Relaxed structures: Pd2Te3

In Pd2Te3, every Te atom was replaced by S or Se. Each began in the structure of Pd2Te3, and the atoms and the lattice relaxed within its symmetry.

Pd2Te3 (R-3m), relaxed in r2SCAN+rVV10 (VASP):
{"group": "R-3m", "cell": {"a": 4.044, "c": 50.191}, "sites": [["Pd", "6c", 0, 0, 0.0516], ["Pd", "6c", 0, 0, 0.1531], ["Te", "6c", 0, 0, 0.2542], ["Te", "6c", 0, 0, 0.358], ["Te", "6c", 0, 0, 0.4623]]}

Pd2Te3 (R-3m), relaxed in rev-vdW-DF2 (VASP):
{"group": "R-3m", "cell": {"a": 4.062, "c": 50.017}, "sites": [["Pd", "6c", 0, 0, 0.0516], ["Pd", "6c", 0, 0, 0.1532], ["Te", "6c", 0, 0, 0.254], ["Te", "6c", 0, 0, 0.3578], ["Te", "6c", 0, 0, 0.4621]]}

Pd2S3 (R-3m), relaxed in rev-vdW-DF2 (VASP):
{"group": "R-3m", "cell": {"a": 3.59, "c": 46.19}, "sites": [["Pd", "6c", 0, 0, 0.0498], ["Pd", "6c", 0, 0, 0.1483], ["S", "6c", 0, 0, 0.2568], ["S", "6c", 0, 0, 0.3568], ["S", "6c", 0, 0, 0.4587]]}

Pd2Se3 (R-3m), held on the lattice of Pd2Te3, relaxed in r2SCAN+rVV10 (VASP):
{"group": "R-3m", "cell": {"a": 4.044, "c": 50.193}, "sites": [["Pd", "6c", 0, 0, 0.0623], ["Pd", "6c", 0, 0, 0.1529], ["Se", "6c", 0, 0, 0.248], ["Se", "6c", 0, 0, 0.3731], ["Se", "6c", 0, 0, 0.4662]]}

Pd2Se3 (R-3m), held on the lattice of Pd2Te3, relaxed in rev-vdW-DF2 (VASP):
{"group": "R-3m", "cell": {"a": 4.062, "c": 50.019}, "sites": [["Pd", "6c", 0, 0, 0.0633], ["Pd", "6c", 0, 0, 0.1529], ["Se", "6c", 0, 0, 0.2468], ["Se", "6c", 0, 0, 0.3742], ["Se", "6c", 0, 0, 0.4659]]}
